Relaxed surfaces of Sr3Ta4O12 (Im-3m)

Miller indices refer to the conventional cell with roughly a = 8.0 Å. A slab's termination, or an adsorbate's site, needn't be the most stable one. Unless it was free, the lattice is the bulk crystal's, which may come from another functional.

A (100) slab (36 O, 9 Sr and 12 Ta atoms), relaxed in r2SCAN with the first 19 atoms held:
57
Lattice="7.9896 0 0 0 7.9896 0 0 0 25.4336" pbc="T T F"
Ta 1.997 1.997 11.741
O 3.995 1.951 11.695
Ta 5.992 1.997 11.741
O 1.951 3.995 11.695
O 6.039 3.995 11.695
Ta 1.997 5.992 11.741
O 3.995 6.039 11.695
Ta 5.992 5.992 11.741
O 2.044 0 11.788
O 5.946 0 11.788
O 0 2.044 11.788
O 0 5.946 11.788
Sr 0 0 13.739
Sr 3.995 0 13.739
O 1.951 1.951 13.739
O 6.039 1.951 13.739
Sr 0 3.995 13.739
O 1.951 6.039 13.739
O 6.039 6.039 13.739
O 2.059 0 7.68
O 5.931 0 7.68
O 0 2.059 7.68
O 0 5.931 7.68
Ta 1.973 1.973 7.832
O 3.995 2.012 7.777
Ta 6.017 1.973 7.832
O 2.012 3.995 7.777
O 5.977 3.995 7.777
Ta 1.973 6.017 7.832
O 3.995 5.977 7.777
Ta 6.017 6.017 7.832
Sr 3.995 0 9.688
O 2.019 2.019 9.725
O 5.97 2.019 9.725
Sr 0 3.995 9.688
Sr 3.995 3.995 9.674
O 2.019 5.97 9.725
O 5.97 5.97 9.725
O 2.044 0 15.743
O 5.945 0 15.743
O 3.995 1.921 15.667
O 0 2.044 15.743
O 1.921 3.995 15.667
O 6.068 3.995 15.667
O 0 5.945 15.743
O 3.995 6.068 15.667
Ta 2 2 15.775
Ta 5.989 2 15.775
Ta 2 5.989 15.775
Ta 5.989 5.989 15.775
Sr 3.995 3.995 17.48
Sr 3.995 0 17.571
Sr 0 3.995 17.571
O 2.189 2.189 17.671
O 5.801 2.189 17.671
O 2.189 5.801 17.671
O 5.801 5.801 17.671

A (310) slab (60 O, 15 Sr and 20 Ta atoms), relaxed in r2SCAN with the first 38 atoms held:
95
Lattice="7.9896 0 0 -3.9948 12.6327 0 0 0 27.5042" pbc="T T F"
Ta 1.997 2.527 11.549
Ta 5.992 2.527 11.549
O 3.995 2.585 11.519
Sr 0 8.843 11.549
Sr 3.995 8.843 11.549
O 0 2.468 11.578
O 2.044 4.407 12.225
O 5.946 4.407 12.225
O -2.044 10.694 12.166
O 2.044 10.694 12.166
Sr 0 0 12.812
Ta -1.997 6.316 12.812
Ta 1.997 6.316 12.812
O 3.995 6.287 12.753
O 0 6.346 12.871
O -1.951 8.226 13.399
O 1.951 8.226 13.399
O 1.951 1.939 13.458
O 6.039 1.939 13.458
O 3.995 10.165 14.046
Sr 0 3.79 14.075
Sr 3.995 3.79 14.075
O 0 10.047 14.105
Ta -1.997 10.106 14.075
Ta 1.997 10.106 14.075
O 1.951 5.641 14.692
O 6.039 5.641 14.692
O -2.044 11.986 14.751
O 2.044 11.986 14.751
O 0 1.234 15.28
Ta 1.997 1.263 15.339
Ta 5.992 1.263 15.339
Sr 0 7.58 15.339
O 3.995 1.293 15.398
O 2.044 3.173 15.926
O 5.946 3.173 15.926
O -1.951 9.519 15.985
O 1.951 9.519 15.985
O -1.921 6.306 7.425
O 1.921 6.306 7.425
O 0 4.072 7.959
Sr 0 10.164 8.031
O 3.995 4.32 8.052
Ta 1.96 4.504 8.101
Ta 6.03 4.504 8.101
O -1.664 12.078 8.466
O 1.664 12.078 8.466
Ta -2.003 7.378 9.021
Ta 2.003 7.378 9.021
O 0 7.701 9.023
Sr 3.995 1.273 9.136
Sr 0 1.554 9.079
O 3.995 7.416 9.123
O 2.036 3.12 9.559
O 5.954 3.12 9.559
O -2.017 9.433 9.573
O 2.017 9.433 9.573
Ta -2.005 11.361 10.191
Ta 2.005 11.361 10.191
O 3.995 11.419 10.282
O 0 11.168 10.372
Sr 3.995 5.092 10.521
O 1.952 0.651 10.855
O 6.037 0.651 10.855
O -2.003 7.022 10.962
O 2.003 7.022 10.962
O 3.995 5.052 16.454
O 0 4.981 16.642
Sr 0 11.241 16.634
Ta 2.03 5.035 16.671
Ta 5.96 5.035 16.671
Sr 3.995 11.148 16.672
O -1.818 6.946 17.072
O 1.818 6.946 17.072
O 1.953 0.55 17.214
O 6.036 0.55 17.214
O 0 8.819 17.771
O 3.995 8.668 17.857
Ta -1.991 8.758 18.012
Ta 1.991 8.758 18.012
O 2.267 4.685 18.519
O 5.722 4.685 18.519
O -2.043 10.618 18.51
O 2.043 10.618 18.51
Sr 3.995 2.709 18.681
O 0 12.371 18.875
Ta 1.974 0.01 19.008
Ta 6.016 0.01 19.008
Sr 0 6.221 19.043
O 3.995 12.439 19.123
Sr 3.995 6.445 19.16
O -1.931 7.775 19.577
O 1.931 7.775 19.577
O 2.248 1.513 19.946
O 5.742 1.513 19.946

A (211) slab (48 O, 12 Sr and 16 Ta atoms), relaxed in r2SCAN:
76
Lattice="6.9192 0 0 0 11.299 0 0 0 28.447" pbc="T T F"
O 1.544 1.362 7.615
Sr 0.101 8.429 7.859
O 6.604 6.007 8.007
Ta 2.943 2.51 8.211
O 2.203 4.206 8.441
O 1.827 9.99 8.383
O 2.252 6.944 8.572
Ta 1.354 0.278 9.203
Ta 1.025 5.693 9.249
Sr 4.431 5.737 9.159
O 4.941 8.248 9.314
O 4.462 2.807 9.378
O 0.042 1.434 10.24
O 6.85 4.227 10.199
O 0.294 7.161 10.374
Sr 2.559 8.648 10.408
O 0.102 9.906 10.368
Ta 5.77 2.819 10.915
O 2.434 5.484 10.91
Ta 5.887 8.496 10.928
O 2.35 0.021 10.954
Sr 2.196 2.942 11.205
O 4.552 4.126 11.849
O 4.57 7.05 11.755
O 4.57 9.804 11.793
O 4.645 1.416 11.884
Ta 3.461 5.664 12.536
Sr 0.015 11.293 12.545
O 6.899 2.737 12.609
Ta 3.466 11.285 12.558
O 6.786 8.532 12.77
O 2.283 1.408 13.318
O 2.287 9.835 13.322
O 2.299 4.218 13.41
O 2.368 7.07 13.435
Sr 4.618 2.836 14.232
Ta 1.171 8.467 14.172
Sr 4.608 8.485 14.215
O 4.682 11.229 14.166
Ta 1.135 2.818 14.275
O 4.544 5.58 14.281
O 6.857 1.421 15.012
O 0.007 9.867 15.037
O 0.02 4.185 15.125
O 0.023 7.058 15.129
O 2.44 2.882 15.677
O 2.327 8.386 15.838
Ta 5.764 0.014 15.911
Sr 2.291 5.643 15.902
Ta 5.76 5.635 15.889
O 4.581 7.066 16.563
O 4.674 9.775 16.598
O 4.655 1.4 16.691
O 4.656 4.155 16.654
Sr 0.11 8.592 17.242
Ta 3.339 2.847 17.519
O 6.876 5.671 17.493
Ta 3.456 8.468 17.532
O 6.791 11.134 17.537
Sr 6.666 2.998 18.039
O 2.013 1.512 18.073
O 2.205 4.257 18.079
O 2.265 7.083 18.207
O 2.376 9.877 18.248
O 4.284 2.599 19.133
O 4.763 8.456 19.069
Ta 1.281 0.043 19.198
Ta 0.952 5.928 19.244
Sr 4.795 0.087 19.288
O 0.054 1.295 19.875
O 0.103 9.855 20.006
O 0.48 4.341 20.064
Ta 6.282 8.159 20.236
O 2.621 0.357 20.44
Sr 2.205 2.779 20.588
O 0.762 7.012 20.832

A (411) slab (72 O, 18 Sr and 24 Ta atoms), relaxed in r2SCAN with the first 42 atoms held:
114
Lattice="11.299 0 0 -5.6495 11.9844 0 0 0 26.699" pbc="T T F"
O -4.204 11.365 11.378
O 4.204 11.365 11.378
O -1.445 11.334 11.466
O 1.445 11.334 11.466
Ta 0 0.666 11.882
Ta 5.65 0.666 11.882
O 5.65 6.596 11.86
Sr -2.825 6.658 11.882
O 0 6.72 11.904
Sr 2.825 6.658 11.882
O 4.204 1.982 12.298
O 7.095 1.982 12.298
O 1.445 1.951 12.386
O 9.854 1.951 12.386
Ta 2.825 3.329 12.824
Ta 8.474 3.329 12.824
O -2.759 9.321 12.824
Sr 0 9.321 12.824
O 2.759 9.321 12.824
O -1.445 4.676 13.35
O 1.445 4.676 13.35
O 4.204 4.707 13.262
O 7.095 4.707 13.262
O 0 11.922 13.743
Sr 2.825 0 13.765
Sr 8.474 0 13.765
O 0 0.062 13.787
Ta 0 5.992 13.765
Ta 5.65 5.992 13.765
O -1.445 7.308 14.181
O 1.445 7.308 14.181
O 4.204 7.277 14.269
O 7.095 7.277 14.269
Sr 0 2.663 14.707
O 2.759 2.663 14.707
O 8.54 2.663 14.707
Ta -2.825 8.655 14.707
Ta 2.825 8.655 14.707
O -1.445 10.034 15.145
O 1.445 10.034 15.145
O -4.204 10.003 15.233
O 4.204 10.003 15.233
O 7.177 3.88 7.505
O 1.384 3.992 7.73
O 1.139 1.044 7.825
O 0.014 7.979 8.197
Sr -2.824 8.048 8.32
Sr 2.55 8.179 8.296
O 5.751 8.308 8.284
Ta 5.935 2.737 8.409
Ta 0.346 2.539 8.493
O 4.088 3.277 8.514
O -1.526 3.247 8.565
Ta 8.274 4.415 9.004
Sr 5.721 10.752 9.025
Ta 2.606 4.495 9.113
O -2.998 10.482 9.081
O 3.072 10.552 9.083
O 4.186 5.982 9.418
Sr 3.144 0.922 9.501
O -1.559 6.033 9.54
O 7.063 6.003 9.469
O 1.521 6.071 9.571
O 5.753 1.463 9.899
Ta -0.095 7.213 9.882
Ta 5.587 7.291 9.874
O -0.188 1.345 10.028
Sr 8.537 1.277 10.089
O 4.134 8.517 10.5
O -1.464 8.576 10.536
O 1.429 8.623 10.518
O 7.118 8.531 10.556
Ta -2.865 9.94 10.925
Ta 2.823 9.976 10.89
O 8.373 4.035 10.978
O 2.936 4.099 10.993
Sr 5.628 4.075 11.191
Sr 2.904 5.11 15.557
Sr 8.452 5.241 15.649
O -0.011 5.311 15.7
O 5.546 5.34 15.665
Ta -0.01 11.308 15.72
Ta 5.65 11.299 15.745
O 7.122 0.686 15.891
O 9.88 0.68 16.04
O 1.438 0.654 16.088
O 4.247 0.703 16.051
O -2.824 7.806 16.507
O 2.824 7.899 16.614
Ta 8.453 1.88 16.693
Ta 2.817 1.941 16.761
Sr 5.745 8.081 16.755
O -1.422 3.325 17.026
O 1.375 3.34 17.044
O 6.983 3.219 17.177
O 4.206 3.343 17.226
Ta 5.735 4.675 17.419
Ta -0.081 4.67 17.455
O 5.575 10.565 17.468
O 0.227 10.994 17.547
Sr 2.777 10.595 17.772
O 7.121 5.839 17.893
O 4.351 6.096 18.077
O -1.441 5.817 18.183
Sr -3.202 10.651 18.15
O 8.186 1.014 18.312
Sr 5.618 1.283 18.28
O 1.335 5.844 18.265
Ta 2.759 7.089 18.313
O 3.049 1.068 18.39
Ta -2.666 7.446 18.364
O 7.072 8.365 18.778
O -1.599 8.793 18.867
O 2.85 8.574 19.321
